Relaxed point defects in AgBa3SbO6 (R-3c)

Each is one defect in a periodic cell, named by the atoms that it adds and removes. Nearby atoms may have rearranged, and its site needn't be the most stable one. Unless it was free, the lattice is the bulk crystal's, which may come from another functional.

O in place of one Ag atom (Ag5Ba18O37Sb6, charge -1), loosely relaxed in r2SCAN:
66
Lattice="5.1048 -8.8418 0 -5.1048 -8.8418 0 0 0 -12.3135" pbc="T T T"
O 1.572 -11.887 -11.459
O -0.97 -13.136 -11.405
O -0.797 -10.297 -11.384
Ba 1.543 -14.691 -11.313
Ba 1.699 -8.997 -11.304
O 3.932 -7.508 -11.338
Ag -0.013 -5.907 -11.282
Ba -3.365 -11.677 -11.223
O -0.765 -1.518 -11.213
O -3.553 -8.577 -11.09
Sb -0.029 -11.783 -10.235
O -3.955 -7.936 -9.791
O 0.971 -7.248 -9.387
O -1.554 -5.965 -9.419
O 0.754 -4.388 -9.351
Ba -1.65 -14.804 -9.256
Ba -1.732 -3.014 -9.226
O 0.718 -13.267 -9.099
O 0.956 -10.452 -9.093
Ba -1.62 -8.852 -9.141
O -1.625 -11.656 -9.034
Sb 0.047 -5.889 -8.22
O -0.69 -16.198 -7.254
O 4.157 -10.254 -7.262
Ba -3.334 -6.129 -7.292
Ag 0.041 -11.849 -7.176
O -3.393 -9.078 -7.151
Ba 1.798 -8.738 -7.192
Ba 1.565 -2.966 -7.155
O -0.682 -7.382 -7.052
O 1.676 -5.797 -7.047
O -0.906 -4.572 -7.025
Sb -0.004 -0.036 -6.173
O 0.897 -13.166 -5.287
O 0.674 -10.326 -5.28
O -1.671 -11.932 -5.222
Ba -1.546 -14.768 -5.14
Ba 3.316 -11.692 -5.144
Ba -1.778 -8.977 -5.101
Ag -0.006 -5.913 -5.145
O 3.44 -8.718 -4.992
O -4.182 -7.518 -4.957
O 0.642 -1.513 -4.897
Sb -0.015 -11.807 -4.1
O -0.953 -7.254 -3.221
O 1.606 -6.022 -3.231
O -0.718 -4.413 -3.213
Ba 1.741 -14.641 -3.1
Ba 1.544 -8.854 -3.115
Ag -0.003 -0.027 -3.098
Ba 1.751 -3.065 -3.048
O -0.7 -13.286 -2.921
O 1.624 -11.675 -2.949
O -0.934 -10.455 -2.895
Sb -0.024 -5.902 -2.058
O 3.438 -9.087 -1.293
O 0.642 -16.226 -1.17
Ba 3.292 -5.984 -1.051
Ag -0.052 -11.775 -1.01
O -4.097 -10.15 -1.046
Ba -1.801 -8.693 -1.014
Ba -1.608 -2.984 -1.023
O 0.687 -7.387 -0.9
O -1.667 -5.794 -0.909
O 0.889 -4.552 -0.86
Sb 4.963 -8.853 -0.02

O in place of one Ag atom (Ag5Ba18O37Sb6, charge -3), loosely relaxed in r2SCAN:
66
Lattice="5.1048 -8.8418 0 -5.1048 -8.8418 0 0 0 -12.3135" pbc="T T T"
O 1.695 -11.902 -11.487
O -0.855 -13.117 -11.441
O 4.268 -10.259 -11.416
Ba 1.628 -14.707 -11.299
Ba -3.289 -11.622 -11.28
O -0.667 -10.309 -11.326
Ba 1.779 -8.981 -11.266
O -3.44 -8.556 -11.331
Ag 0.086 -5.95 -11.315
O 4.109 -7.414 -11.232
Sb 0.131 -11.831 -10.217
O 0.732 -4.663 -9.516
O -1.631 -6.25 -9.412
O 1.014 -7.386 -9.324
Ba -1.36 -2.765 -9.288
Ba -1.724 -14.674 -9.244
O 0.807 -13.399 -9.161
O -4.058 -10.64 -9.24
Ba -2.016 -9.044 -9.193
O 1.129 -10.542 -9.069
O -1.418 -11.808 -8.965
Sb -0.015 -6.023 -8.268
O -0.719 -16.093 -7.251
Ag 0.023 -11.868 -7.166
O 4.033 -10.13 -7.154
Ba 1.726 -8.753 -7.18
Ba -3.31 -6.021 -7.217
O -0.93 -4.573 -7.153
Ba 1.515 -2.955 -7.204
O -3.448 -8.82 -7.063
O -0.731 -7.414 -6.994
O 1.595 -5.81 -7.047
Sb 5.042 -8.768 -6.133
O 0.895 -13.069 -5.303
Ba -1.591 -14.676 -5.151
O -1.67 -11.836 -5.187
Ba 3.302 -11.648 -5.182
O 0.66 -10.249 -5.225
Ag -0.014 -5.831 -5.196
Ba -1.824 -8.928 -5.078
O 3.389 -8.587 -4.951
O -4.271 -7.403 -4.885
O 0.61 -1.437 -4.924
Sb -0.02 -11.741 -4.076
O -0.712 -4.395 -3.317
O -0.953 -7.222 -3.214
O 1.614 -6.01 -3.244
Ag -0.033 -17.62 -3.086
Ba 1.734 -14.571 -3.084
Ba -3.368 -11.833 -3.085
Ba 1.553 -8.78 -3.086
O 1.64 -11.622 -2.953
O -0.693 -13.244 -2.929
O -0.924 -10.42 -2.847
Sb -0.022 -5.844 -2.092
O 3.451 -8.837 -1.284
O 0.652 -16.068 -1.219
O -4.161 -10.086 -1.244
Ba -1.555 -2.879 -1.083
Ag -0.033 -11.738 -0.972
Ba -1.757 -8.681 -0.986
Ba 3.314 -5.953 -1.017
O 0.892 -4.469 -0.98
O 0.677 -7.305 -0.87
O -1.651 -5.692 -0.941
Sb -0.021 -17.587 -0.036

O in place of one Ag atom (Ag5Ba18O37Sb6, charge -2, atomic moments summing to 0.8 μB), relaxed in r2SCAN:
66
Lattice="5.1048 -8.8418 0 -5.1048 -8.8418 0 0 0 -12.3135" pbc="T T T"
O 1.663 -11.895 -11.472
O -0.896 -13.106 -11.446
Ba -3.281 -11.624 -11.374
Ba 1.6 -14.716 -11.298
O -0.695 -10.297 -11.345
Ba 1.785 -8.968 -11.272
O -3.439 -8.595 -11.271
Ag 0.1 -5.909 -11.306
O -0.803 -1.444 -11.347
O 4.112 -7.422 -11.222
Sb 0.077 -11.811 -10.227
O 0.743 -4.576 -9.492
O -1.627 -6.164 -9.409
O 0.979 -7.342 -9.334
Ba -1.504 -2.884 -9.283
Ba -1.731 -14.669 -9.241
O 0.781 -13.352 -9.152
O -4.065 -10.624 -9.239
Ba -1.843 -8.975 -9.199
O 1.062 -10.508 -9.074
O -1.498 -11.768 -8.985
Sb -0.005 -5.967 -8.255
O -0.718 -16.102 -7.257
Ag -0.018 -11.875 -7.177
O 4.071 -10.152 -7.215
Ba 1.748 -8.735 -7.185
Ba -3.324 -6.023 -7.211
O -3.44 -8.859 -7.135
O -0.929 -4.546 -7.131
Ba 1.513 -2.969 -7.108
O -0.726 -7.388 -7.016
O 1.604 -5.774 -7.036
Sb 5.061 -8.786 -6.166
O 0.891 -13.076 -5.308
O -1.675 -11.858 -5.2
Ba 3.296 -11.636 -5.171
O 0.658 -10.252 -5.238
Ag -0.014 -5.841 -5.177
Ba -1.573 -14.712 -5.135
Ba -1.812 -8.924 -5.091
O 3.415 -8.639 -4.968
O 0.636 -1.453 -4.951
O -4.245 -7.434 -4.91
Sb -0.02 -11.744 -4.084
O -0.706 -4.394 -3.306
O -0.947 -7.22 -3.214
O 1.62 -6.012 -3.239
Ag -0.009 -17.649 -3.085
Ba 1.744 -14.575 -3.084
Ba -3.362 -11.846 -3.084
Ba 1.555 -8.791 -3.084
O 1.638 -11.626 -2.958
O -0.692 -13.248 -2.932
O -0.928 -10.423 -2.857
Sb -0.016 -5.845 -2.085
O 3.465 -8.874 -1.256
O 0.679 -16.107 -1.2
O -4.156 -10.107 -1.222
Ba -1.565 -2.883 -1.078
Ag -0.03 -11.743 -0.991
Ba -1.765 -8.662 -0.996
Ba 3.331 -5.986 -1.034
O 0.91 -4.472 -0.966
O 0.685 -7.304 -0.864
O -1.645 -5.692 -0.929
Sb -0.014 -17.608 -0.003

O in place of one Ba atom (Ag6Ba17O37Sb6, charge +2, atomic moments summing to 1.9 μB), loosely relaxed in r2SCAN:
66
Lattice="5.1048 -8.8418 0 -5.1048 -8.8418 0 0 0 -12.3135" pbc="T T T"
O -0.571 -10.504 -11.66
O -0.774 -13.163 -11.618
O 1.808 -12.034 -11.439
O -3.523 -8.736 -11.392
O -0.631 -1.603 -11.291
Ba -3.262 -11.594 -11.219
Ba 1.628 -8.895 -11.226
O 4.18 -7.457 -11.247
Ba -3.409 -5.984 -11.232
Ag 0.087 -5.736 -11.245
Sb 0.19 -11.87 -10.358
O 0.983 -7.143 -9.375
O -1.561 -5.801 -9.321
O 0.793 -4.303 -9.312
Ba -1.609 -2.967 -9.264
Ba -1.708 -14.711 -9.227
O 0.704 -13.394 -9.189
Ag -3.711 -8.784 -9.237
O -1.482 -11.921 -9.131
O 1.032 -10.577 -9.133
O -2.197 -10.592 -9.03
Sb 0.071 -5.823 -8.207
Ba 1.6 -8.726 -7.265
Ba -3.294 -6.038 -7.262
O -0.711 -16.038 -7.203
Ag 0.278 -11.853 -7.237
O 4.185 -10.197 -7.226
O -3.563 -8.812 -7.089
Ba 1.577 -2.876 -7.142
O 1.681 -5.706 -7.048
O -0.84 -4.504 -6.883
O -0.668 -7.183 -6.846
Sb 4.916 -8.746 -6.143
O 0.818 -13.129 -5.306
O 0.613 -10.282 -5.27
O -1.722 -11.864 -5.16
Ba -1.759 -9.003 -5.219
Ba -1.696 -14.69 -5.131
Ba 3.233 -11.57 -5.146
Ag -0.498 -5.838 -5.139
O 3.28 -8.671 -5.049
O 0.689 -16.368 -4.667
O 0.577 -1.275 -4.686
Sb -0.041 -11.76 -4.11
O -0.923 -7.214 -3.373
O -0.72 -4.475 -3.377
O 1.609 -6.004 -3.183
Ba 1.732 -14.478 -3.087
Ag -4.571 -8.82 -3.087
Ba 1.553 -8.83 -3.083
Ba 1.727 -3.176 -3.078
O 1.596 -11.663 -2.984
O -0.727 -13.197 -2.806
O -0.925 -10.46 -2.805
Sb -0.034 -5.91 -2.071
O 0.581 -16.361 -1.491
O -4.366 -10.103 -1.496
Ag -0.477 -11.841 -1.065
O 3.311 -8.986 -1.125
Ba -1.646 -2.958 -1.066
Ba -1.736 -8.674 -0.994
Ba 3.237 -6.087 -1.022
O -1.716 -5.81 -1.008
O 0.618 -7.386 -0.902
O 0.813 -4.532 -0.879
Sb 4.95 -8.879 -0.03

O in place of one Ba atom (Ag6Ba17O37Sb6, charge -2), loosely relaxed in r2SCAN:
66
Lattice="5.1048 -8.8418 0 -5.1048 -8.8418 0 0 0 -12.3135" pbc="T T T"
O 1.747 -12.025 -11.477
O -0.62 -10.446 -11.545
O -0.866 -13.204 -11.437
Ba 1.628 -14.805 -11.272
O -3.505 -8.68 -11.281
Ag 0.049 -5.727 -11.268
Ba -3.245 -11.566 -11.241
Ba 1.655 -8.904 -11.239
O 4.059 -7.507 -11.211
O -0.703 -1.528 -11.23
Sb 0.136 -11.846 -10.343
O 1.028 -7.157 -9.372
O -1.558 -5.848 -9.443
O 0.804 -4.351 -9.349
Ba -1.643 -2.983 -9.268
Ag -3.668 -8.753 -9.231
Ba 3.383 -5.862 -9.23
O 0.751 -13.338 -9.138
O 1.059 -10.556 -9.145
O -1.465 -11.916 -9.013
O -2.268 -10.615 -8.988
Sb 0.014 -5.856 -8.23
O 4.057 -10.151 -7.263
Ba 1.632 -8.724 -7.258
O -0.786 -16.111 -7.246
Ag 0.27 -11.863 -7.219
O -3.565 -8.866 -7.183
Ba -3.269 -6.077 -7.239
O -0.938 -4.475 -7.059
Ba 1.519 -2.907 -7.114
O -0.711 -7.264 -6.99
O 1.623 -5.712 -7.017
Sb 4.962 -8.785 -6.141
O 0.873 -13.12 -5.295
O -1.707 -11.91 -5.251
O 0.637 -10.295 -5.303
Ba 3.277 -11.644 -5.158
Ba -1.817 -8.945 -5.224
Ag -0.065 -5.867 -5.153
Ba -1.624 -14.707 -5.137
O 3.332 -8.658 -4.972
O 0.594 -1.441 -4.953
O -4.275 -7.462 -4.929
Sb -0.068 -11.764 -4.125
O -0.739 -4.416 -3.256
O -0.991 -7.257 -3.218
O 1.586 -6.023 -3.213
Ag 0.003 -17.664 -3.081
Ba 1.711 -14.603 -3.084
Ba 1.502 -8.827 -3.089
Ba 1.712 -3.051 -3.078
O 1.572 -11.634 -2.958
O -1 -10.398 -2.98
O -0.746 -13.242 -2.927
Sb -0.054 -5.9 -2.062
O 0.616 -16.183 -1.196
O -4.205 -10.161 -1.214
O 3.383 -8.995 -1.205
Ag -0.041 -11.796 -1.072
Ba -1.794 -8.719 -0.995
Ba 3.293 -6.012 -1.017
Ba -1.569 -2.938 -1.046
O 0.646 -7.376 -0.887
O -1.699 -5.762 -0.931
O 0.869 -4.545 -0.884
Sb 5.008 -8.843 -0.018

O in place of one Ba atom (Ag6Ba17O37Sb6, charge -4), loosely relaxed in r2SCAN:
66
Lattice="5.1048 -8.8418 0 -5.1048 -8.8418 0 0 0 -12.3135" pbc="T T T"
O -0.638 -10.379 -11.556
O 1.7 -11.927 -11.479
O -0.835 -13.162 -11.371
O -3.46 -8.803 -11.418
O 3.997 -7.546 -11.366
Ba 1.697 -8.886 -11.258
Ag 0.086 -5.659 -11.272
Ba -3.182 -11.506 -11.165
Ba -3.462 -5.996 -11.204
O -0.662 -1.529 -11.158
Sb 0.102 -11.726 -10.246
O -1.379 -5.849 -9.478
O 1.221 -7.096 -9.371
O 0.862 -4.275 -9.334
O 0.75 -15.859 -9.245
Ba -1.454 -14.696 -9.171
O 1.123 -10.366 -9.188
Ag -4.94 -9.082 -9.233
Ba -1.702 -3.089 -9.246
O -1.479 -11.682 -9.053
O 0.926 -13.082 -9.032
Sb 0.169 -5.842 -8.239
O 4.163 -10.237 -7.309
Ba 1.772 -8.729 -7.264
Ba -3.186 -6.279 -7.332
Ag 0.181 -11.871 -7.199
Ba -3.403 -11.73 -7.236
O -3.476 -9.061 -7.1
O 4.244 -7.426 -7.015
O -0.538 -7.308 -7.029
O 1.753 -5.679 -6.99
O -0.811 -4.521 -7.05
Sb -0.034 -0.089 -6.064
O 0.706 -10.386 -5.332
O 0.903 -13.222 -5.216
O -1.638 -11.979 -5.236
Ba 3.321 -11.756 -5.198
Ba -1.691 -8.969 -5.244
Ag 0.036 -5.883 -5.178
Ba -1.54 -14.772 -5.083
O 3.423 -8.896 -4.879
O 0.629 -1.654 -4.942
O -4.179 -7.616 -4.844
Sb 0.001 -11.824 -4.103
O -0.906 -7.283 -3.278
O 1.662 -6.054 -3.202
O -0.669 -4.446 -3.249
Ba 1.555 -8.906 -3.07
Ba -3.342 -5.845 -3.086
Ba 1.771 -3.102 -3.083
Ag -0.038 -0.11 -3.067
O 1.648 -11.674 -2.954
O -0.924 -10.427 -2.998
O -0.685 -13.26 -2.864
Sb 0.003 -5.943 -2.077
O 0.607 -16.215 -1.27
O -4.242 -10.275 -1.268
O 3.405 -9.138 -1.22
Ag 0.052 -11.854 -0.998
Ba -1.762 -8.751 -1.013
Ba 3.332 -5.972 -0.965
O -1.642 -5.837 -0.979
Ba -1.537 -3.009 -0.992
O 0.697 -7.421 -0.928
O 0.909 -4.586 -0.864
Sb 5.054 -8.878 -0.067

O in place of one Ba atom (Ag6Ba17O37Sb6, charge -3, atomic moments summing to 0.9 μB), loosely relaxed in r2SCAN:
66
Lattice="5.1048 -8.8418 0 -5.1048 -8.8418 0 0 0 -12.3135" pbc="T T T"
O 1.667 -11.928 -11.464
O -0.69 -10.407 -11.54
O -0.847 -13.202 -11.374
Ba 1.642 -14.728 -11.289
Ba 1.66 -8.918 -11.254
O -3.476 -8.816 -11.3
O 3.994 -7.583 -11.3
Ag 0.055 -5.734 -11.284
Ba -3.22 -11.651 -11.242
O -0.667 -1.597 -11.222
Sb 0.058 -11.75 -10.236
O -1.428 -5.822 -9.496
O 1.151 -7.128 -9.374
Ag -3.614 -8.925 -9.257
O 0.853 -4.307 -9.337
O 0.838 -15.81 -9.231
Ba -1.525 -14.76 -9.188
O 1.073 -10.401 -9.163
Ba -1.682 -3.011 -9.244
O -1.535 -11.71 -9.057
O 0.875 -13.134 -9.03
Sb 0.112 -5.852 -8.252
Ba 1.716 -8.73 -7.251
Ag 0.1 -11.836 -7.204
O 4.093 -10.244 -7.238
O -3.507 -9.048 -7.214
Ba -3.177 -6.099 -7.209
Ba 1.653 -2.954 -7.208
O 4.21 -7.422 -7.079
O -0.845 -4.508 -7.055
O -0.627 -7.298 -7.037
O 1.699 -5.712 -6.994
Sb 5.023 -8.908 -6.11
O 0.688 -10.374 -5.307
O 0.912 -13.203 -5.224
O -1.647 -11.985 -5.241
Ba 3.324 -11.723 -5.163
Ba -1.742 -8.995 -5.235
Ag 0.012 -5.911 -5.18
Ba -1.57 -14.778 -5.095
O -4.16 -7.581 -4.95
O 0.7 -1.565 -4.979
O 3.453 -8.83 -4.835
Sb -0.014 -11.828 -4.097
O -0.936 -7.294 -3.271
O -0.676 -4.454 -3.258
O 1.644 -6.069 -3.21
Ag -5.055 -8.903 -3.072
Ba 1.545 -8.898 -3.068
Ba -3.358 -5.846 -3.088
Ba 1.763 -3.102 -3.084
O -0.953 -10.443 -2.981
O -0.701 -13.283 -2.876
O 1.622 -11.683 -2.937
Sb -0.01 -5.951 -2.085
O 0.64 -16.248 -1.193
O -4.197 -10.225 -1.242
O 3.404 -9.107 -1.218
Ag 0.009 -11.855 -0.999
Ba -1.786 -8.75 -1
Ba 3.319 -6.032 -0.983
O -1.661 -5.819 -0.989
Ba -1.562 -2.999 -1.011
O 0.671 -7.423 -0.916
O 0.906 -4.6 -0.875
Sb 5.018 -8.909 -0.023

O in place of one Ba atom (Ag6Ba17O37Sb6, charge +1, atomic moments summing to 2.8 μB), loosely relaxed in r2SCAN:
66
Lattice="5.1048 -8.8418 0 -5.1048 -8.8418 0 0 0 -12.3135" pbc="T T T"
O -0.581 -10.502 -11.667
O -0.778 -13.161 -11.623
O 1.802 -12.026 -11.447
O -3.516 -8.719 -11.329
Ba -3.417 -5.988 -11.259
O -0.663 -1.578 -11.256
Ba -3.282 -11.58 -11.232
Ba 1.654 -8.9 -11.231
O 4.127 -7.485 -11.228
Ag 0.096 -5.737 -11.243
Sb 0.182 -11.868 -10.366
O 0.978 -7.149 -9.369
O -1.561 -5.805 -9.324
O 0.78 -4.305 -9.309
Ba -1.623 -2.961 -9.258
O 0.703 -13.394 -9.199
Ag -3.686 -8.775 -9.234
Ba 3.385 -5.877 -9.234
O -1.477 -11.937 -9.129
O 1.023 -10.578 -9.132
O -2.217 -10.611 -9.037
Sb 0.065 -5.826 -8.202
Ba 1.627 -8.724 -7.253
Ba -3.318 -6.058 -7.258
O -0.742 -16.064 -7.227
Ag 0.317 -11.848 -7.24
O 4.135 -10.17 -7.246
O -3.559 -8.829 -7.144
Ba 1.579 -2.878 -7.119
O 1.673 -5.709 -7.04
O -0.852 -4.508 -6.884
O -0.676 -7.183 -6.839
Sb 4.941 -8.753 -6.139
O 0.822 -13.111 -5.314
O 0.609 -10.268 -5.271
Ba -1.805 -9.015 -5.219
Ba -1.673 -14.692 -5.134
O -1.718 -11.868 -5.149
Ba 3.25 -11.552 -5.147
Ag -0.516 -5.84 -5.14
O 3.298 -8.65 -5.029
O 0.764 -16.329 -4.797
O 0.588 -1.343 -4.816
Sb -0.035 -11.75 -4.109
O -0.921 -7.216 -3.379
O -0.713 -4.483 -3.385
O 1.618 -6.01 -3.183
Ba 1.709 -14.516 -3.083
Ag -4.622 -8.819 -3.082
Ba 1.56 -8.832 -3.083
Ba 1.71 -3.135 -3.077
O 1.608 -11.66 -2.987
O -0.721 -13.185 -2.806
O -0.921 -10.452 -2.803
Sb -0.029 -5.917 -2.076
O -4.286 -10.139 -1.357
O 0.595 -16.288 -1.349
Ag -0.488 -11.836 -1.069
O 3.333 -9.005 -1.143
Ba -1.62 -2.952 -1.057
Ba -1.786 -8.66 -0.99
Ba 3.257 -6.1 -1.026
O -1.709 -5.803 -1.018
O 0.615 -7.398 -0.907
O 0.815 -4.546 -0.881
Sb 4.975 -8.873 -0.025

O in place of one Sb atom (Ag6Ba18O37Sb5, charge +1, atomic moments summing to 1.8 μB), loosely relaxed in r2SCAN:
66
Lattice="5.1048 -8.8418 0 -5.1048 -8.8418 0 0 0 -12.3135" pbc="T T T"
O 4.387 -8.579 -12.294
O -0.974 -13.244 -11.478
O 1.599 -11.962 -11.468
O -0.753 -10.38 -11.415
O 3.994 -7.548 -11.386
Ba 1.528 -14.954 -11.332
Ba -3.379 -11.542 -11.327
Ag 0.012 -5.865 -11.257
Ba 1.645 -9.052 -11.202
O -0.771 -1.619 -10.753
O -3.386 -8.722 -10.69
Sb -0.044 -11.918 -10.309
O 0.712 -4.448 -9.373
O 0.939 -7.296 -9.319
O -1.629 -6.069 -9.322
Ba 3.285 -5.801 -9.253
Ag 0.259 -0.466 -9.277
O 0.678 -13.438 -9.193
Ba 3.214 -12.084 -9.18
O -1.678 -11.794 -9.125
O 0.877 -10.591 -9.058
Ba -1.442 -8.923 -9.088
Sb 0.016 -5.908 -8.175
O 4.26 -10.164 -7.391
O -0.668 -16.116 -7.281
O -3.497 -8.93 -7.262
Ag 0.03 -11.815 -7.212
Ba 1.763 -8.745 -7.181
Ba -3.32 -6.026 -7.201
Ba 1.565 -2.969 -7.203
O -0.664 -7.357 -6.956
O 1.67 -5.741 -7.035
O -0.89 -4.543 -6.985
Sb 5.043 -8.782 -6.165
O 0.96 -13.031 -5.359
O -1.603 -11.839 -5.334
O 0.703 -10.198 -5.247
Ba -1.568 -14.704 -5.132
Ba 3.349 -11.619 -5.112
Ba -1.72 -8.922 -5.109
O 3.403 -8.715 -5.058
Ag 0.001 -5.851 -5.086
O -4.283 -7.503 -4.822
O 0.667 -1.322 -4.813
Sb 0.023 -11.714 -4.131
Ag -4.478 -8.812 -3.16
O -0.932 -7.241 -3.166
O 1.629 -6.051 -3.188
Ba -3.198 -5.564 -3.159
O -0.672 -4.389 -3.188
Ba 1.833 -3.216 -3.183
Ba 1.518 -8.794 -3.064
O -0.648 -13.224 -3.013
O 1.686 -11.575 -2.964
O -0.915 -10.405 -2.924
Sb -0.012 -5.89 -1.988
O 0.807 -16.235 -1.786
O -4.229 -10.195 -1.747
Ba 3.413 -5.939 -1.157
Ag 0.128 -11.65 -1.05
Ba -1.945 -8.719 -0.97
O 3.368 -8.792 -0.947
O 0.955 -4.51 -0.875
Ba -1.419 -2.839 -0.947
O 0.657 -7.372 -0.815
O -1.654 -5.697 -0.842

O in place of one Sb atom (Ag6Ba18O37Sb5, charge +3, atomic moments summing to 3.7 μB), loosely relaxed in r2SCAN:
66
Lattice="5.1048 -8.8418 0 -5.1048 -8.8418 0 0 0 -12.3135" pbc="T T T"
O 4.406 -8.613 -12.265
O -0.852 -13.192 -11.678
O -0.71 -10.455 -11.598
O 1.666 -11.953 -11.394
Ba -3.446 -11.418 -11.367
O 4.006 -7.582 -11.361
Ba -3.503 -6.08 -11.297
Ag 0.551 -5.889 -11.266
Ba 1.718 -9.145 -11.189
O -3.367 -8.724 -10.702
O -0.791 -1.575 -10.705
Sb -0.011 -11.924 -10.333
O 0.874 -7.244 -9.48
O 0.675 -4.51 -9.538
O -1.704 -11.812 -9.265
Ag -4.831 -9.271 -9.257
O -1.674 -6.061 -9.268
Ba 3.343 -5.821 -9.268
O 0.626 -13.442 -9.202
Ba 3.204 -12.061 -9.146
O 0.804 -10.572 -9.055
Ba -1.453 -8.906 -9.094
Sb -0.009 -5.901 -8.2
O 4.274 -10.153 -7.396
O -0.673 -16.102 -7.272
O -3.489 -8.91 -7.26
Ag 0.01 -11.78 -7.2
Ba 1.772 -8.723 -7.184
Ba -3.341 -6.01 -7.188
O 1.7 -5.75 -7.152
Ba 1.598 -2.956 -7.229
O -0.611 -7.357 -6.962
O -0.804 -4.511 -6.999
Sb 5.043 -8.777 -6.163
O 0.904 -13.036 -5.336
O -1.595 -11.808 -5.258
O 0.68 -10.154 -5.215
Ba -1.573 -14.687 -5.136
Ba 3.383 -11.615 -5.109
Ba -1.729 -8.916 -5.098
O 3.39 -8.71 -5.068
Ag 0.026 -5.876 -5.085
O -4.299 -7.503 -4.817
O 0.67 -1.328 -4.821
Sb 0.069 -11.686 -4.108
Ag -4.496 -8.825 -3.173
Ba -3.197 -5.578 -3.171
O -0.653 -4.407 -3.175
Ba 1.791 -3.218 -3.18
O -0.884 -7.299 -3.12
O 1.618 -6.041 -3.12
O 1.728 -11.575 -2.992
Ba 1.552 -8.802 -3.044
O -0.629 -13.126 -2.856
O -0.842 -10.425 -2.78
Sb -0.05 -5.898 -1.969
O 0.743 -16.229 -1.824
O -4.22 -10.195 -1.744
Ba 3.466 -6.094 -1.197
Ag -0.515 -11.778 -1.059
Ba -2.037 -8.641 -0.952
Ba -1.516 -2.871 -0.956
O 3.384 -8.844 -0.922
O -1.706 -5.727 -0.884
O 0.662 -7.282 -0.654
O 0.867 -4.562 -0.726

O in place of one Sb atom (Ag6Ba18O37Sb5, charge -1, atomic moments summing to 1.8 μB), loosely relaxed in r2SCAN:
66
Lattice="5.1048 -8.8418 0 -5.1048 -8.8418 0 0 0 -12.3135" pbc="T T T"
O 4.41 -8.853 -11.654
O -0.912 -13.272 -11.465
O 1.677 -11.956 -11.493
O -0.723 -10.426 -11.501
Ba 1.66 -8.999 -11.501
Ba -3.314 -11.537 -11.382
Ba 1.515 -14.964 -11.346
Ag -0.037 -5.791 -11.275
O 4.047 -7.653 -10.954
O 4.318 -9.964 -10.746
O -3.199 -8.707 -10.678
Sb 0.033 -11.893 -10.346
O 0.712 -4.356 -9.369
O 0.961 -7.219 -9.342
O -1.603 -6.007 -9.33
Ba -1.824 -3.167 -9.259
O 0.761 -13.362 -9.166
O 0.971 -10.522 -9.17
Ba 3.327 -5.763 -9.216
O -1.588 -11.743 -9.13
Ag -4.613 -9.161 -9.108
Ba -1.315 -8.909 -9.101
Sb 0.03 -5.856 -8.186
O 4.302 -10.144 -7.396
O -0.645 -16.149 -7.286
Ag 0.011 -11.813 -7.255
Ba 1.814 -8.737 -7.259
O -3.423 -8.919 -7.193
Ba -3.311 -6.039 -7.188
Ba 1.569 -2.931 -7.176
O -0.642 -7.312 -6.952
O 1.677 -5.694 -7.043
O -0.908 -4.493 -7.02
Sb 5.072 -8.794 -6.081
O 0.889 -13.122 -5.379
O 0.644 -10.315 -5.403
O -1.668 -11.921 -5.34
Ba -1.585 -14.747 -5.109
Ba 3.319 -11.614 -5.128
O 3.361 -8.718 -5.095
Ag -0.036 -5.874 -5.083
Ba -1.801 -8.918 -5.042
O -4.262 -7.481 -4.855
O 0.629 -1.418 -4.869
Sb -0.032 -11.776 -4.181
Ba 1.373 -8.778 -3.217
O -1.032 -7.179 -3.171
O 1.567 -6.031 -3.196
O -0.711 -4.351 -3.208
Ba 1.819 -14.462 -3.118
Ba 1.807 -3.206 -3.132
O -0.722 -13.265 -2.998
O 1.61 -11.646 -3.042
O -0.958 -10.433 -3.003
Ag -4.768 -8.849 -2.81
Sb -0.063 -5.848 -1.99
O 0.768 -16.086 -1.458
O 3.015 -9.042 -1.487
O -4.063 -10.34 -1.417
Ag -0.027 -11.823 -1.101
Ba 3.386 -6.294 -1.111
Ba -1.49 -2.681 -1.106
Ba -1.996 -8.679 -0.952
O 0.546 -7.35 -0.835
O -1.692 -5.641 -0.849
O 0.947 -4.543 -0.85

O in place of one Sb atom (Ag6Ba18O37Sb5, charge -3), loosely relaxed in r2SCAN:
66
Lattice="5.1048 -8.8418 0 -5.1048 -8.8418 0 0 0 -12.3135" pbc="T T T"
O 4.359 -8.859 -11.619
O 1.693 -12.009 -11.462
O -0.675 -10.439 -11.541
Ba 1.693 -9.018 -11.503
Ba 1.544 -14.918 -11.353
O -0.939 -13.25 -11.438
Ba -3.357 -11.43 -11.341
Ag 0.009 -5.818 -11.277
O -3.02 -8.606 -10.891
O 4.012 -7.645 -10.869
O 4.275 -10.056 -10.749
Sb 0.037 -11.881 -10.349
O 0.966 -7.201 -9.357
O -1.58 -5.976 -9.329
O 0.723 -4.355 -9.348
Ba -1.783 -14.577 -9.217
Ba 3.304 -11.954 -9.209
O 0.981 -10.498 -9.195
Ba -1.332 -8.886 -9.169
Ag -4.543 -8.645 -9.242
O 0.731 -13.328 -9.124
O -1.576 -11.689 -9.137
Sb 0.037 -5.857 -8.18
O -0.647 -16.221 -7.384
Ag 0.011 -11.802 -7.266
O 4.188 -10.217 -7.318
Ba 1.852 -8.745 -7.287
O -3.403 -9.004 -7.248
Ba -3.313 -6.058 -7.213
Ba 1.563 -2.892 -7.213
O -0.64 -7.335 -6.979
O 1.69 -5.722 -7.038
O -0.896 -4.517 -6.988
Sb -0.003 -0.014 -6.122
O 0.873 -13.166 -5.39
O -1.656 -11.925 -5.381
O 0.694 -10.354 -5.424
Ba -1.544 -14.788 -5.114
Ba 3.342 -11.614 -5.089
Ba -1.827 -8.941 -5.093
O 3.398 -8.677 -5.106
Ag -0.021 -5.876 -5.097
O -4.176 -7.463 -5.046
O 0.682 -1.523 -5.017
Sb -0.034 -11.807 -4.206
Ba 1.405 -8.795 -3.254
Ba 1.783 -14.551 -3.151
O -1.007 -7.191 -3.226
O 1.59 -6.034 -3.224
O -0.7 -4.379 -3.202
O -0.931 -10.425 -3.068
Ba 1.766 -3.132 -3.147
O -0.778 -13.257 -3.021
O 1.585 -11.728 -3.042
Sb -0.038 -5.889 -2.014
Ag 4.952 -8.817 -1.922
O 2.866 -9.341 -1.46
O 0.695 -15.736 -1.315
O -3.89 -10.477 -1.295
Ag -0.026 -11.723 -1.135
Ba 3.369 -6.098 -1.061
Ba -2.043 -8.678 -1.002
Ba -1.492 -2.871 -1.039
O 0.588 -7.402 -0.892
O -1.653 -5.693 -0.868
O 0.957 -4.606 -0.839
